Relaxed structures: Y3Ag2Al7

In Y3Ag2Al7, one Al atom in 21 (6-fold site) was replaced by Ga, Cd or Sn. All runs used one cell of 36 atoms, in which the atoms and the lattice relaxed.

Ga substituting for Al (6-fold site) in Y3Ag2Al7 (C2/m), 1 in 21, relaxed in r2SCAN:
{"group": "C2/m", "cell": {"a": 9.578, "b": 16.583, "c": 9.317, "beta": 110.09}, "sites": [["Ag", "4i", 0.1649, 0.5, 0.993], ["Ag", "8j", 0.164, 0.1669, 0.9927], ["Al", "4h", 0, 0.1667, 0.5], ["Al", "4i", 0.0864, 0.5, 0.2492], ["Al", "8j", 0.0873, 0.1665, 0.2502], ["Al", "8j", 0.1684, 0.2521, 0.7499], ["Al", "8j", 0.1687, 0.415, 0.7508], ["Al", "8j", 0.1688, 0.0815, 0.75], ["Ga", "2d", 0, 0.5, 0.5], ["Y", "2a", 0, 0, 0], ["Y", "4g", 0, 0.3336, 0], ["Y", "4i", 0.1428, 0, 0.4271], ["Y", "8j", 0.1422, 0.3336, 0.4272]]}

Ga substituting for Al (6-fold site) in Y3Ag2Al7 (C2/m), 1 in 21, relaxed in PBEsol:
{"group": "C2/m", "cell": {"a": 9.527, "b": 16.495, "c": 9.255, "beta": 110.11}, "sites": [["Ag", "4i", 0.1647, 0.5, 0.9928], ["Ag", "8j", 0.164, 0.1669, 0.9926], ["Al", "4h", 0, 0.1667, 0.5], ["Al", "4i", 0.0866, 0.5, 0.2495], ["Al", "8j", 0.0874, 0.1666, 0.2501], ["Al", "8j", 0.1685, 0.2521, 0.75], ["Al", "8j", 0.1686, 0.4149, 0.7505], ["Al", "8j", 0.1689, 0.0814, 0.7501], ["Ga", "2d", 0, 0.5, 0.5], ["Y", "2a", 0, 0, 0], ["Y", "4g", 0, 0.3335, 0], ["Y", "4i", 0.1429, 0, 0.4273], ["Y", "8j", 0.1422, 0.3336, 0.4273]]}

Cd substituting for Al (6-fold site) in Y3Ag2Al7 (C2/m), 1 in 21, relaxed in r2SCAN:
{"group": "C2/m", "cell": {"a": 9.611, "b": 16.645, "c": 9.342, "beta": 110.07}, "sites": [["Ag", "4i", 0.166, 0.5, 0.9937], ["Ag", "8j", 0.1636, 0.1672, 0.9926], ["Al", "4h", 0, 0.1668, 0.5], ["Al", "4i", 0.0869, 0.5, 0.2464], ["Al", "8j", 0.0868, 0.1665, 0.2495], ["Al", "8j", 0.1685, 0.2519, 0.7506], ["Al", "8j", 0.169, 0.0816, 0.7505], ["Al", "8j", 0.1703, 0.4143, 0.7533], ["Cd", "2d", 0, 0.5, 0.5], ["Y", "2a", 0, 0, 0], ["Y", "4g", 0, 0.3338, 0], ["Y", "4i", 0.1401, 0, 0.4261], ["Y", "8j", 0.1431, 0.3323, 0.4263]]}

Cd substituting for Al (6-fold site) in Y3Ag2Al7 (C2/m), 1 in 21, relaxed in PBEsol:
{"group": "C2/m", "cell": {"a": 9.557, "b": 16.551, "c": 9.279, "beta": 110.09}, "sites": [["Ag", "4i", 0.1658, 0.5, 0.9935], ["Ag", "8j", 0.1637, 0.1671, 0.9926], ["Al", "4h", 0, 0.1668, 0.5], ["Al", "4i", 0.0869, 0.5, 0.2468], ["Al", "8j", 0.087, 0.1665, 0.2495], ["Al", "8j", 0.1685, 0.252, 0.7506], ["Al", "8j", 0.1692, 0.0816, 0.7506], ["Al", "8j", 0.1701, 0.4143, 0.7528], ["Cd", "2d", 0, 0.5, 0.5], ["Y", "2a", 0, 0, 0], ["Y", "4g", 0, 0.3337, 0], ["Y", "4i", 0.1402, 0, 0.4263], ["Y", "8j", 0.1431, 0.3324, 0.4265]]}

Sn substituting for Al (6-fold site) in Y3Ag2Al7 (C2/m), 1 in 21, relaxed in r2SCAN:
{"group": "C2/m", "cell": {"a": 9.607, "b": 16.639, "c": 9.366, "beta": 110.07}, "sites": [["Ag", "4i", 0.1683, 0.5, 0.9944], ["Ag", "8j", 0.1616, 0.1684, 0.9908], ["Al", "4h", 0, 0.1669, 0.5], ["Al", "4i", 0.0863, 0.5, 0.24], ["Al", "8j", 0.0873, 0.167, 0.2513], ["Al", "8j", 0.1675, 0.0817, 0.7491], ["Al", "8j", 0.1688, 0.2516, 0.7491], ["Al", "8j", 0.1738, 0.413, 0.7602], ["Sn", "2d", 0, 0.5, 0.5], ["Y", "2a", 0, 0, 0], ["Y", "4g", 0, 0.3341, 0], ["Y", "4i", 0.1414, 0, 0.426], ["Y", "8j", 0.1424, 0.3332, 0.4262]]}

Sn substituting for Al (6-fold site) in Y3Ag2Al7 (C2/m), 1 in 21, relaxed in PBEsol:
{"group": "C2/m", "cell": {"a": 9.553, "b": 16.543, "c": 9.307, "beta": 110.08}, "sites": [["Ag", "4i", 0.1686, 0.5, 0.9944], ["Ag", "8j", 0.1615, 0.1685, 0.9907], ["Al", "4h", 0, 0.1669, 0.5], ["Al", "4i", 0.0861, 0.5, 0.2398], ["Al", "8j", 0.0875, 0.1671, 0.2513], ["Al", "8j", 0.1675, 0.0817, 0.7492], ["Al", "8j", 0.1689, 0.2516, 0.7491], ["Al", "8j", 0.1737, 0.413, 0.7601], ["Sn", "2d", 0, 0.5, 0.5], ["Y", "2a", 0, 0, 0], ["Y", "4g", 0, 0.3341, 0], ["Y", "4i", 0.1416, 0, 0.4262], ["Y", "8j", 0.1424, 0.3333, 0.4264]]}
